Relaxed structures from a DFT study of interstitial Mo in Ta2O5 (C2/c)

They can include metastable forms and reference structures, such as a clean host or a free molecule. Learned potentials proposed many of the starting structures, and made any amorphous part.

A periodic cell (MoO120Ta48, charge +5, atomic moments summing to 0.9 μB), relaxed in r2SCAN:
169
Lattice="-12.8228 0 -0.0563 -3.7247 7.3006 -10.7666 -3.7247 -7.3006 -10.7666" pbc="T T T"
O -17.831 -0.41 -20.923
O -7.783 0.536 -20.195
Ta -18.766 0.955 -20.046
O -10.563 -0.387 -19.516
O -13.06 0.266 -19.049
O -16.02 -0.242 -18.781
O -12.084 -2.091 -18.18
O -18.524 0.382 -18.193
Ta -16.579 1.309 -17.67
O -14.827 1.977 -17.58
Ta -10.228 -1.257 -17.546
O -8.471 -0.501 -17.502
Ta -13.042 1.226 -17.48
Ta -6.718 -1.251 -17.384
O -17.674 -2.067 -16.898
O -11.249 0.325 -16.87
O -17.65 2.805 -16.911
O -13.784 -0.259 -16.386
O -7.411 -2.742 -16.333
O -7.329 2.16 -16.344
O -16.6 0.336 -16.08
O -10.216 2.688 -16.051
O -10.228 -2.175 -15.963
O -12.768 -2.77 -15.496
O -6.333 -0.343 -15.492
O -12.718 2.067 -15.525
Ta -17.273 -1.119 -15.027
Ta -10.998 -3.658 -14.885
Ta -10.886 1.196 -14.925
O -15.503 2.892 -14.861
Ta -17.252 3.605 -14.91
O -9.213 -4.426 -14.82
Ta -7.494 -3.711 -14.766
O -15.547 -1.93 -14.848
Ta -13.787 -1.179 -14.804
O -9.113 0.484 -14.827
Ta -13.722 3.615 -14.811
Ta -7.352 1.213 -14.747
O -5.491 -2.757 -14.212
O -11.921 -0.359 -14.165
O -5.494 2.087 -14.163
O -11.906 4.514 -14.203
O -14.496 -4.616 -13.713
O -14.423 0.3 -13.673
O -14.437 5.127 -13.725
O -8.013 -2.181 -13.642
O -7.996 2.717 -13.644
O -17.312 -5.151 -13.351
O -17.324 -0.272 -13.392
O -10.894 2.16 -13.355
O -17.298 4.596 -13.362
O -10.96 -2.721 -13.3
O -13.46 -2.075 -12.855
O -7.004 -4.499 -12.789
O -7.006 0.343 -12.797
O -13.398 2.802 -12.836
O -6.993 5.235 -12.777
Ta -5.285 -3.549 -12.505
Ta -11.577 -6.147 -12.267
Ta -11.542 3.694 -12.276
Ta -14.291 -3.65 -12.216
Ta -11.575 -1.148 -12.245
Ta -5.151 1.242 -12.212
O -16.209 1.955 -12.192
O -9.775 4.388 -12.156
Ta -5.142 6.101 -12.198
O -9.819 -5.37 -12.108
Ta -8.011 -1.194 -12.075
O -9.803 -0.511 -12.113
Ta -14.419 1.287 -12.11
Ta -8 3.666 -12.061
Ta -14.436 6.039 -12.145
Ta -8.062 -6.087 -11.986
O -16.235 -3.056 -12.009
O -12.672 -4.53 -11.505
O -6.167 -2.093 -11.494
O -12.593 0.376 -11.507
O -6.17 2.775 -11.467
O -12.584 5.218 -11.51
O -8.674 -2.709 -10.957
O -15.103 -0.231 -10.983
O -8.682 2.163 -10.951
O -15.1 4.573 -10.996
O -15.152 -5.137 -10.853
O -8.658 7.019 -10.91
O -11.611 -7.043 -10.663
O -11.779 -2.168 -10.679
O -11.549 2.748 -10.668
O -5.05 -4.426 -10.561
O -5.118 0.255 -10.638
O -5.177 5.16 -10.615
O -7.603 -5.194 -10.111
O -14.433 -2.824 -10.107
O -7.664 -0.351 -10.105
O -14.083 2.102 -10.138
O -7.675 4.512 -10.099
Mo -3.471 -3.766 -9.976
Ta -12.202 1.287 -9.585
Ta -12.225 6.022 -9.55
Ta -5.92 -6.221 -9.486
O -10.475 -4.352 -9.46
Ta -12.218 -3.679 -9.548
Ta -5.911 -1.142 -9.516
O -10.469 0.493 -9.469
Ta -5.828 3.633 -9.514
O -10.469 5.308 -9.451
Ta -8.671 -3.625 -9.366
O -4.049 -1.982 -9.35
Ta -8.71 1.243 -9.358
O -4.058 2.932 -9.422
Ta -15.11 3.64 -9.404
Ta -15.033 -0.971 -9.321
Ta -8.713 6.001 -9.338
O -13.32 -5.214 -8.821
O -6.837 -2.765 -8.801
O -13.267 -0.32 -8.82
O -6.86 2.09 -8.779
O -13.266 4.52 -8.813
O -2.999 -4.483 -8.296
O -9.357 -2.149 -8.292
O -9.387 2.719 -8.262
O -3.061 0.359 -8.221
O -2.936 5.181 -8.244
O -5.819 -5.124 -8
O -12.304 -2.696 -8.005
O -12.258 2.171 -7.971
O -5.835 -0.244 -7.938
O -5.848 4.576 -7.923
O -8.319 -4.519 -7.445
O -14.778 -2.044 -7.425
O -8.346 0.351 -7.424
O -14.779 2.794 -7.433
Ta -12.937 3.664 -6.854
Ta -6.497 -3.645 -6.848
Ta -12.919 -1.198 -6.822
O -11.138 -0.508 -6.777
Ta -6.542 1.271 -6.818
O -11.166 4.386 -6.764
O -4.703 -2.932 -6.748
Ta -9.364 -1.2 -6.7
O -4.755 1.976 -6.695
Ta -9.405 3.663 -6.671
Ta -2.992 1.298 -6.586
Ta -2.929 -3.523 -6.475
O -7.503 -2.092 -6.113
O -13.944 0.351 -6.117
O -7.557 2.793 -6.084
O -10.009 -2.731 -5.616
O -10.05 2.145 -5.576
O -3.62 -0.258 -5.523
O -12.912 -2.175 -5.274
O -6.524 0.276 -5.263
O -12.951 2.71 -5.273
O -9.021 -0.376 -4.757
O -2.608 -2.763 -4.691
O -2.644 2.1 -4.681
Ta -7.144 -1.257 -4.194
Ta -13.573 1.185 -4.185
O -5.381 -1.943 -4.056
O -11.826 0.456 -4.1
Ta -10.035 1.129 -4.039
Ta -3.632 -1.166 -3.916
O -1.787 -0.336 -3.369
O -8.254 2.073 -3.398
O -4.31 0.311 -2.837
O -7.179 -0.29 -2.592
O -9.713 0.334 -2.063
O -12.468 -0.498 -1.402
O -2.41 0.41 -0.681

A periodic cell (MoO50Ta20, charge +6), relaxed in HSE06:
71
Lattice="6.4114 -7.3006 0.0282 -7.7548 -2.4335 5.341 -5.068 -7.3006 -5.3974" pbc="T T T"
Ta -0.842 -13.509 -4.065
O -5.374 -6.722 -4.057
Ta -3.553 -10.873 -4.023
Ta -3.529 -6.423 -3.829
O -1.731 -10.075 -3.382
O -1.786 -14.961 -3.329
O 1.993 -11.757 -2.965
O -4.224 -9.387 -2.923
O -0.786 -12.421 -2.584
O -7.164 -10.027 -2.582
O -0.813 -7.536 -2.603
O -3.269 -11.792 -2.088
O 3.126 -9.362 -2
O -3.319 -6.922 -1.997
Ta -7.817 -8.578 -1.469
Ta -1.383 -5.994 -1.451
Ta -4.11 -13.313 -1.409
Ta -1.395 -10.92 -1.436
O -6.073 -7.845 -1.365
O 0.384 -10.257 -1.33
Ta -4.318 -8.595 -1.259
O 0.372 -5.339 -1.329
O -6.076 -12.84 -1.164
Ta 2.128 -6.065 -1.176
Ta 2.179 -10.802 -1.05
O -8.821 -11.848 -0.767
O -2.561 -14.292 -0.712
O -2.437 -9.378 -0.711
O 4.035 -6.895 -0.664
O -2.431 -4.473 -0.71
O -4.95 -5.167 -0.273
O -4.958 -10.067 -0.196
O 1.493 -2.736 -0.237
O 1.518 -7.553 -0.104
O -5.062 -14.83 -0.011
O -1.646 -11.932 0.094
O -7.826 -9.504 0.121
O -1.417 -6.97 0.113
O -1.4 -2.107 0.147
O -7.718 -14.157 0.207
O -10.333 -10.172 0.584
O -3.952 -7.661 0.635
O -4.251 -12.585 0.684
O 2.574 -5.173 0.662
O -3.945 -2.763 0.661
Mo -6.139 -13.546 0.758
Ta -8.521 -10.943 1.207
Ta -2.055 -8.439 1.16
O -6.82 -6.822 1.242
Ta -8.562 -6.11 1.225
Ta -1.953 -3.608 1.205
O -6.663 -11.803 1.295
O -0.334 -9.255 1.279
Ta -5.057 -6.149 1.258
O -0.249 -4.352 1.377
Ta -4.819 -10.728 1.52
Ta 1.383 -8.534 1.468
O -3.055 -5.195 1.909
O -3.093 -10.046 1.986
O -9.65 -7.654 1.968
O -5.582 -4.639 2.394
O -5.714 -9.415 2.521
O 0.718 -7.02 2.508
O -2.08 -7.588 2.806
O -8.573 -5.117 2.754
O -4.589 -6.953 3.3
O -4.617 -2.102 3.309
Ta -2.898 -6.016 3.599
Ta -2.688 -10.888 3.937
O -0.931 -10.256 4.004
Ta -5.584 -3.712 3.959

A periodic cell (MoO50Ta20, charge +5, net moment 1 μB), relaxed in HSE06:
71
Lattice="6.4114 -7.3006 0.0282 -7.7548 -2.4335 5.341 -5.068 -7.3006 -5.3974" pbc="T T T"
Ta -0.836 -13.504 -4.069
O -5.385 -6.733 -4.052
Ta -3.573 -10.884 -4.006
Ta -3.545 -6.355 -3.848
O -1.746 -10.072 -3.374
O -1.782 -14.963 -3.344
O 2.088 -11.793 -2.926
O -4.242 -9.412 -2.899
O -0.777 -12.414 -2.592
O -7.173 -10.03 -2.595
O -0.794 -7.537 -2.582
O -3.273 -11.818 -2.084
O 3.136 -9.348 -1.983
O -3.297 -6.933 -2.001
Ta -7.819 -8.586 -1.47
Ta -4.116 -13.366 -1.416
Ta -1.412 -10.924 -1.437
O -6.075 -7.84 -1.374
Ta -1.385 -6.012 -1.445
O 0.369 -10.267 -1.313
Ta -4.311 -8.56 -1.265
O 0.37 -5.336 -1.313
O -6.07 -12.832 -1.21
Ta 2.126 -6.049 -1.174
Ta 2.166 -10.84 -1.134
O -8.818 -11.843 -0.757
O -2.53 -14.292 -0.72
O -2.445 -9.383 -0.709
O 4.03 -6.889 -0.665
O -2.43 -4.482 -0.713
O -4.951 -5.162 -0.255
O -4.962 -10.034 -0.185
O 1.491 -2.725 -0.211
O 1.518 -7.557 -0.115
O -4.993 -14.876 -0.044
O -1.64 -11.932 0.094
O -7.83 -9.502 0.119
O -1.425 -6.986 0.119
O -1.398 -2.102 0.138
O -7.718 -14.163 0.168
O -10.339 -10.154 0.604
O -3.954 -7.649 0.64
O -3.938 -2.776 0.634
Mo -6.138 -13.54 0.721
O -4.262 -12.58 0.676
O 2.567 -5.172 0.668
Ta -8.514 -10.949 1.227
Ta -2.065 -8.46 1.173
Ta -8.557 -6.114 1.229
Ta -1.98 -3.601 1.18
O -0.334 -9.257 1.28
O -6.809 -6.81 1.256
Ta -5.046 -6.134 1.28
O -6.695 -11.748 1.398
Ta 1.404 -8.569 1.433
O -0.269 -4.351 1.36
Ta -4.873 -10.736 1.508
O -3.068 -5.193 1.906
O -3.115 -10.052 1.981
O -9.596 -7.658 1.972
O -5.582 -4.632 2.428
O -5.702 -9.382 2.522
O 0.736 -7.041 2.484
O -2.092 -7.587 2.802
O -8.57 -5.113 2.75
O -4.588 -6.943 3.312
O -4.616 -2.101 3.307
Ta -2.889 -6 3.609
Ta -2.713 -10.885 3.923
O -0.944 -10.255 3.993
Ta -5.595 -3.692 3.991

A periodic cell (MoO50Ta20, charge +4, net moment 2 μB), relaxed in HSE06:
71
Lattice="6.4114 -7.3006 0.0282 -7.7548 -2.4335 5.341 -5.068 -7.3006 -5.3974" pbc="T T T"
Ta -0.812 -13.465 -4.087
O -5.385 -6.765 -4.06
Ta -3.588 -10.896 -4.001
Ta -3.573 -6.297 -3.848
O -1.779 -14.957 -3.366
O -1.744 -10.065 -3.381
O 2.078 -11.853 -2.87
O -4.244 -9.429 -2.881
O -0.776 -12.414 -2.587
O -7.179 -10.028 -2.596
O -0.778 -7.538 -2.579
O -3.269 -11.817 -2.079
O 3.139 -9.354 -1.983
O -3.283 -6.944 -2.012
Ta -7.821 -8.568 -1.485
Ta -4.119 -13.375 -1.421
Ta -1.407 -10.915 -1.44
O -6.07 -7.835 -1.382
Ta -1.385 -6.016 -1.449
O -6.079 -12.809 -1.288
O 0.367 -10.254 -1.318
Ta -4.305 -8.548 -1.264
O 0.368 -5.336 -1.316
Ta 2.156 -10.888 -1.194
Ta 2.123 -6.053 -1.18
O -2.512 -14.279 -0.727
O -8.828 -11.838 -0.747
O -2.441 -9.38 -0.709
O 4.002 -6.917 -0.67
O -2.433 -4.499 -0.71
O -4.952 -10.029 -0.183
O -4.952 -5.153 -0.223
O 1.488 -2.709 -0.191
O -4.981 -14.855 -0.071
O 1.498 -7.568 -0.13
O -7.768 -14.265 0.124
O -1.603 -11.919 0.093
O -7.834 -9.488 0.103
O -1.422 -6.99 0.117
O -1.408 -2.131 0.144
O -10.339 -10.122 0.619
O -3.952 -7.647 0.641
O -3.933 -2.79 0.632
Mo -6.132 -13.478 0.664
O -4.181 -12.565 0.702
O 2.534 -5.181 0.671
Ta -8.528 -10.933 1.219
Ta -2.054 -8.464 1.18
Ta -8.56 -6.097 1.231
Ta -2.023 -3.635 1.199
O -0.322 -9.249 1.292
O -6.802 -6.793 1.264
Ta -5.032 -6.128 1.311
O -6.687 -11.711 1.373
Ta 1.438 -8.583 1.411
O -0.285 -4.35 1.354
Ta -4.851 -10.742 1.505
O -3.097 -5.209 1.937
O -3.101 -10.052 1.984
O -9.575 -7.65 1.974
O -5.692 -9.389 2.52
O 0.762 -7.044 2.479
O -5.601 -4.623 2.456
O -2.101 -7.587 2.794
O -8.557 -5.111 2.761
O -4.607 -6.954 3.314
O -4.615 -2.097 3.314
Ta -2.887 -6.029 3.687
Ta -2.731 -10.906 3.947
O -0.96 -10.25 4.009
Ta -5.609 -3.669 4.008

A periodic cell (MoO50Ta20, charge +3, net moment 3 μB), relaxed in HSE06:
71
Lattice="6.4114 -7.3006 0.0282 -7.7548 -2.4335 5.341 -5.068 -7.3006 -5.3974" pbc="T T T"
Ta -0.791 -13.43 -4.109
O -5.39 -6.767 -4.061
Ta -3.595 -10.909 -4.001
Ta -3.583 -6.252 -3.898
O -1.779 -14.946 -3.383
O -1.761 -10.069 -3.383
O -4.257 -9.446 -2.871
O 2.104 -11.873 -2.85
O -0.774 -12.419 -2.58
O -7.176 -10.027 -2.601
O -0.792 -7.536 -2.582
O -3.266 -11.828 -2.068
O 3.132 -9.364 -1.989
O -3.28 -6.953 -2.03
Ta -7.814 -8.557 -1.497
Ta -4.122 -13.401 -1.41
Ta -1.415 -10.926 -1.443
O -6.062 -7.835 -1.381
Ta -1.404 -6.034 -1.448
O -6.056 -12.782 -1.288
O 0.362 -10.259 -1.328
Ta -4.291 -8.53 -1.277
O 0.354 -5.348 -1.323
Ta 2.145 -10.895 -1.196
Ta 2.115 -6.046 -1.192
O -8.844 -11.82 -0.758
O -2.476 -14.268 -0.738
O -2.442 -9.386 -0.711
O 3.989 -6.929 -0.671
O -2.442 -4.511 -0.703
O -4.945 -10.021 -0.177
O -4.946 -5.156 -0.212
O 1.482 -2.709 -0.184
O -4.951 -14.909 -0.134
O 1.492 -7.578 -0.148
O -7.814 -14.269 0.12
O -1.565 -11.915 0.101
O -7.869 -9.463 0.091
O -1.432 -7.007 0.112
O -1.429 -2.158 0.137
O -10.364 -10.123 0.61
O -3.943 -7.649 0.643
O -3.938 -2.799 0.635
Mo -6.043 -13.406 0.702
O -4.102 -12.554 0.698
O 2.505 -5.192 0.678
Ta -8.552 -10.933 1.21
Ta -2.064 -8.488 1.199
Ta -8.535 -6.1 1.234
Ta -2.04 -3.671 1.217
O -0.318 -9.241 1.299
O -6.772 -6.789 1.283
Ta -4.996 -6.121 1.336
O -6.738 -11.605 1.371
Ta 1.448 -8.57 1.402
O -0.293 -4.361 1.355
Ta -4.886 -10.772 1.489
O -3.111 -10.05 1.991
O -9.564 -7.646 1.957
O -3.108 -5.216 1.964
O -5.66 -9.374 2.518
O 0.763 -7.037 2.466
O -5.614 -4.614 2.46
O -2.099 -7.57 2.788
O -8.549 -5.118 2.765
O -4.606 -6.949 3.329
O -4.619 -2.093 3.308
Ta -2.862 -6.059 3.793
Ta -2.749 -10.922 3.951
O -0.978 -10.257 4.008
Ta -5.619 -3.659 4.01

A periodic cell (MoO50Ta20, charge +2, net moment 2 μB), relaxed in HSE06:
71
Lattice="6.4114 -7.3006 0.0282 -7.7548 -2.4335 5.341 -5.068 -7.3006 -5.3974" pbc="T T T"
Ta -0.801 -13.431 -4.092
Ta -3.622 -10.937 -3.965
O -5.402 -6.766 -4.049
Ta -3.606 -6.197 -3.897
O -1.786 -14.951 -3.368
O -1.781 -10.075 -3.364
O 2.073 -11.844 -2.866
O -4.281 -9.459 -2.847
O -0.783 -12.435 -2.557
O -7.195 -10.023 -2.594
O -0.796 -7.543 -2.562
O -3.276 -11.824 -2.04
O 3.117 -9.377 -1.977
O -3.292 -6.958 -2.019
Ta -7.837 -8.548 -1.469
O -6.091 -12.714 -1.407
Ta -1.449 -10.943 -1.432
O -6.073 -7.846 -1.365
Ta -1.428 -6.047 -1.427
Ta -4.18 -13.414 -1.326
O 0.334 -10.262 -1.322
Ta -4.299 -8.527 -1.266
O 0.336 -5.364 -1.313
Ta 2.11 -10.901 -1.19
Ta 2.108 -6.048 -1.193
O -2.44 -14.265 -0.716
O -8.867 -11.827 -0.736
O -2.459 -9.39 -0.692
O 3.973 -6.934 -0.658
O -2.467 -4.521 -0.699
O -4.906 -15 -0.204
O -4.955 -10.026 -0.156
O -4.964 -5.162 -0.197
O 1.475 -7.574 -0.126
O 1.468 -2.713 -0.142
O -7.819 -14.278 0.145
O -1.544 -11.908 0.131
O -7.872 -9.476 0.108
O -1.457 -7.017 0.129
O -1.459 -2.162 0.144
Mo -5.985 -13.422 0.588
O -10.373 -10.129 0.646
O -3.967 -2.797 0.645
O -4.047 -12.55 0.717
O -3.96 -7.653 0.661
O 2.49 -5.199 0.693
Ta -8.574 -10.943 1.23
Ta -2.091 -8.508 1.228
Ta -8.523 -6.103 1.245
Ta -2.082 -3.67 1.235
O -0.343 -9.246 1.318
O -6.767 -6.801 1.312
O -0.325 -4.357 1.347
O -6.761 -11.652 1.355
Ta 1.418 -8.541 1.437
Ta -4.992 -6.115 1.367
Ta -4.925 -10.822 1.489
O -3.137 -10.061 2.005
O -9.574 -7.641 1.967
O -3.144 -5.219 1.97
O -5.674 -9.411 2.541
O 0.742 -7.056 2.502
O -5.635 -4.617 2.497
O -2.127 -7.578 2.81
O -8.55 -5.127 2.787
O -4.629 -6.957 3.338
O -4.629 -2.107 3.336
Ta -2.849 -6.05 3.836
Ta -2.774 -10.932 3.958
O -1.002 -10.266 4.026
Ta -5.64 -3.659 4.051

A periodic cell (MoO50Ta20, charge +1, net moment 1 μB), relaxed in HSE06:
71
Lattice="6.4114 -7.3006 0.0282 -7.7548 -2.4335 5.341 -5.068 -7.3006 -5.3974" pbc="T T T"
Ta -0.791 -13.378 -4.136
O -5.433 -6.788 -4.078
Ta -3.665 -10.956 -3.974
Ta -3.665 -6.107 -3.999
O -1.797 -14.934 -3.376
O -1.793 -10.099 -3.396
O 2.168 -11.889 -2.837
O -4.283 -9.461 -2.849
O -0.791 -12.433 -2.577
O -7.21 -9.995 -2.574
O -0.817 -7.64 -2.549
O -3.287 -11.825 -2.038
O 3.098 -9.346 -2.018
O -3.331 -6.952 -2.012
Ta -7.883 -8.479 -1.513
O -6.063 -12.681 -1.38
Ta -1.464 -10.953 -1.427
O 0.318 -10.241 -1.395
O -6.103 -7.827 -1.389
Ta -1.588 -6.06 -1.405
Ta -4.294 -13.377 -1.292
Ta 2.087 -10.893 -1.293
Ta -4.33 -8.518 -1.272
O 0.289 -5.354 -1.267
Ta 2.119 -5.999 -1.248
O -2.458 -14.242 -0.707
O -8.852 -11.801 -0.734
O -2.47 -9.396 -0.702
O 3.935 -6.933 -0.697
O -2.476 -4.475 -0.691
O -4.971 -14.877 -0.181
O -4.973 -10.012 -0.181
O 1.446 -7.552 -0.166
O -4.939 -5.1 -0.198
O 1.468 -2.685 -0.132
O -7.869 -14.314 0.094
O -1.404 -11.883 0.127
O -1.45 -7.048 0.145
O -1.467 -2.109 0.125
O -7.848 -9.368 0.174
O -10.361 -10.078 0.627
O -3.955 -7.63 0.638
O -3.969 -2.749 0.639
O -3.962 -12.51 0.652
O 2.447 -5.196 0.676
Ta -8.58 -11.065 1.165
Ta -2.114 -8.534 1.225
Ta -8.528 -6.068 1.216
Ta -2.12 -3.592 1.218
O -6.77 -11.631 1.277
O -0.341 -9.225 1.326
O -6.639 -6.736 1.265
O -0.362 -4.325 1.317
Ta -4.973 -10.98 1.379
Ta 1.417 -8.504 1.392
Ta -4.861 -6.021 1.372
O -9.554 -7.719 1.912
O -3.163 -10.07 1.977
Mo -7.533 -8.415 2.035
O -3.099 -5.182 1.979
O -5.689 -9.412 2.43
O 0.778 -7.029 2.54
O -5.617 -4.578 2.513
O -2.133 -7.568 2.796
O -8.569 -5.141 2.799
O -4.614 -6.924 3.346
O -4.628 -2.082 3.347
Ta -2.8 -10.907 3.906
Ta -2.758 -6.086 3.915
O -1.02 -10.239 3.999
Ta -5.658 -3.621 4.065

A periodic cell (MoO50Ta20), relaxed in HSE06:
71
Lattice="6.4114 -7.3006 0.0282 -7.7548 -2.4335 5.341 -5.068 -7.3006 -5.3974" pbc="T T T"
Ta -0.801 -13.42 -4.099
Ta -3.617 -10.955 -3.979
O -5.422 -6.795 -4.049
Ta -3.671 -6.059 -3.939
O -1.784 -14.953 -3.372
O -1.804 -10.077 -3.366
O 2.082 -11.849 -2.786
O -4.288 -9.477 -2.843
O -7.183 -10.015 -2.6
O -0.823 -7.55 -2.553
O -0.778 -12.439 -2.542
O -3.259 -11.804 -2.036
O 3.136 -9.384 -1.964
O -3.315 -6.959 -2.018
Ta -7.831 -8.54 -1.477
O -6.033 -12.627 -1.441
Ta -1.453 -10.948 -1.424
O -6.065 -7.847 -1.359
Ta -1.468 -6.077 -1.416
Ta -4.174 -13.393 -1.318
O 0.325 -10.235 -1.32
Ta -4.291 -8.541 -1.266
Ta 2.11 -6.075 -1.269
O 0.316 -5.404 -1.333
Ta 2.097 -10.87 -1.163
O -2.415 -14.266 -0.726
O -8.882 -11.822 -0.747
O -2.449 -9.396 -0.685
O 3.974 -6.936 -0.658
O -2.466 -4.519 -0.69
O -4.953 -14.985 -0.317
O -4.936 -10.053 -0.161
O 1.481 -7.584 -0.135
O -4.95 -5.137 -0.149
O 1.459 -2.705 -0.141
O -1.491 -11.917 0.132
O -7.891 -9.45 0.1
O -1.479 -7.038 0.137
O -1.463 -2.165 0.12
O -7.831 -14.291 0.198
Mo -5.936 -13.356 0.603
O -10.407 -10.081 0.603
O -3.923 -12.636 0.703
O -3.953 -7.661 0.675
O 2.47 -5.208 0.698
O -3.961 -2.784 0.668
Ta -8.663 -10.909 1.218
Ta -2.089 -3.673 1.232
O -6.89 -11.631 1.305
O -0.352 -9.227 1.333
Ta -2.134 -8.543 1.275
O -6.712 -6.813 1.323
Ta -8.483 -6.131 1.256
O -0.327 -4.355 1.327
Ta -4.994 -11.008 1.42
Ta 1.41 -8.508 1.443
Ta -4.942 -6.104 1.413
O -3.128 -10.088 2.001
O -9.565 -7.639 1.955
O -3.116 -5.21 1.991
O -5.678 -9.493 2.548
O 0.764 -7.02 2.478
O -5.629 -4.61 2.516
O -2.118 -7.569 2.835
O -8.521 -5.144 2.789
O -4.627 -2.097 3.327
O -4.615 -6.968 3.357
Ta -2.791 -10.926 3.929
Ta -2.763 -6.037 3.92
O -1.014 -10.261 4.008
Ta -5.645 -3.632 4.066

A periodic cell (MoO50Ta20, charge +2), relaxed in HSE06:
71
Lattice="6.4114 -7.3006 0.0282 -7.7548 -2.4335 5.341 -5.068 -7.3006 -5.3974" pbc="T T T"
Ta -0.791 -13.377 -4.118
O -5.429 -6.782 -4.078
Ta -3.68 -10.969 -3.97
Ta -3.665 -6.108 -4.012
O -1.789 -14.937 -3.359
O -1.794 -10.089 -3.38
O -4.291 -9.469 -2.853
O 2.181 -11.897 -2.829
O -0.787 -12.426 -2.566
O -0.739 -7.58 -2.621
O -7.211 -10.01 -2.549
O -3.284 -11.823 -2.041
O 3.096 -9.344 -2.018
O -3.312 -6.967 -2.022
Ta -7.898 -8.485 -1.504
O -6.062 -12.682 -1.385
Ta -1.467 -10.946 -1.423
O 0.314 -10.232 -1.398
O -6.112 -7.83 -1.393
Ta -1.643 -6.056 -1.391
Ta -4.292 -13.378 -1.303
Ta 2.078 -10.884 -1.296
Ta -4.346 -8.531 -1.276
O 0.279 -5.414 -1.31
Ta 2.153 -6.015 -1.234
O -2.456 -14.241 -0.699
O -8.83 -11.782 -0.743
O -2.474 -9.395 -0.701
O 3.936 -6.931 -0.695
O -2.477 -4.479 -0.686
O -4.967 -14.874 -0.185
O -4.976 -10.015 -0.181
O 1.453 -7.558 -0.163
O -4.941 -5.105 -0.2
O 1.482 -2.692 -0.128
O -7.873 -14.313 0.098
O -1.404 -11.864 0.143
O -1.473 -7.05 0.124
O -1.47 -2.107 0.134
O -7.817 -9.315 0.242
O -3.96 -12.504 0.65
O -10.353 -10.079 0.619
O -3.965 -7.629 0.635
O -3.968 -2.757 0.641
O 2.446 -5.201 0.679
Ta -8.597 -11.108 1.14
Ta -2.123 -8.557 1.226
O -6.666 -6.761 1.245
Ta -8.555 -6.024 1.212
Ta -2.127 -3.577 1.235
O -6.773 -11.636 1.267
O -0.345 -9.218 1.32
O -0.369 -4.334 1.298
Ta -4.981 -10.987 1.378
Ta 1.419 -8.506 1.394
Ta -4.837 -6.006 1.369
O -9.535 -7.693 1.924
O -3.162 -10.075 1.98
Mo -7.502 -8.369 2.05
O -3.104 -5.188 1.971
O -5.67 -9.4 2.427
O 0.78 -7.031 2.535
O -5.639 -4.6 2.511
O -2.135 -7.569 2.788
O -8.563 -5.143 2.812
O -4.621 -6.926 3.349
O -4.628 -2.091 3.354
Ta -2.804 -10.908 3.914
Ta -2.749 -6.103 3.914
O -1.024 -10.238 3.998
Ta -5.672 -3.629 4.062

A periodic cell (MoO50Ta20, charge +6), relaxed in DD-RSH-CAM:
71
Lattice="6.4114 -7.3006 0.0282 -7.7548 -2.4335 5.341 -5.068 -7.3006 -5.3974" pbc="T T T"
Ta -0.839 -13.505 -4.066
O -5.373 -6.702 -4.053
Ta -3.546 -10.87 -4.014
Ta -3.531 -6.412 -3.829
O -1.732 -10.065 -3.374
O -1.783 -14.95 -3.32
O 1.994 -11.746 -2.965
O -4.209 -9.401 -2.901
O -0.797 -12.415 -2.597
O -7.18 -10.016 -2.606
O -0.825 -7.526 -2.627
O -3.268 -11.803 -2.097
O 3.124 -9.368 -2.002
O -3.322 -6.927 -2.011
Ta -7.819 -8.585 -1.48
Ta -1.386 -5.997 -1.46
Ta -4.102 -13.319 -1.406
Ta -1.398 -10.927 -1.445
O -6.075 -7.878 -1.364
O 0.379 -10.288 -1.32
Ta -4.317 -8.597 -1.251
O 0.372 -5.371 -1.329
O -6.069 -12.861 -1.159
Ta 2.133 -6.068 -1.166
Ta 2.177 -10.807 -1.052
O -8.827 -11.853 -0.763
O -2.566 -14.301 -0.704
O -2.439 -9.39 -0.703
O 4.038 -6.9 -0.654
O -2.434 -4.48 -0.705
O -4.944 -10.051 -0.173
O -4.932 -5.158 -0.248
O 1.508 -2.726 -0.214
O 1.534 -7.539 -0.084
O -5.059 -14.813 0.003
O -1.665 -11.944 0.074
O -7.84 -9.518 0.1
O -1.438 -6.983 0.089
O -1.416 -2.119 0.127
O -7.712 -14.151 0.209
O -10.335 -10.161 0.582
O -3.952 -7.652 0.627
O -3.95 -2.755 0.645
O -4.261 -12.575 0.676
O 2.582 -5.168 0.655
Mo -6.144 -13.539 0.767
Ta -8.526 -10.943 1.196
Ta -2.059 -8.439 1.151
O -6.818 -6.793 1.242
Ta -8.562 -6.109 1.217
Ta -1.953 -3.607 1.195
O -6.663 -11.79 1.288
O -0.332 -9.22 1.278
Ta -5.055 -6.148 1.266
O -0.248 -4.321 1.369
Ta -4.817 -10.729 1.531
Ta 1.388 -8.53 1.473
O -3.049 -5.188 1.928
O -3.099 -10.039 1.995
O -9.653 -7.649 1.974
O -5.566 -4.652 2.415
O -5.697 -9.425 2.542
O 0.734 -7.029 2.522
O -8.591 -5.108 2.731
O -2.09 -7.573 2.782
O -4.579 -6.957 3.3
O -4.617 -2.113 3.298
Ta -2.894 -6.022 3.606
Ta -2.693 -10.894 3.931
O -0.932 -10.292 3.998
Ta -5.58 -3.719 3.968
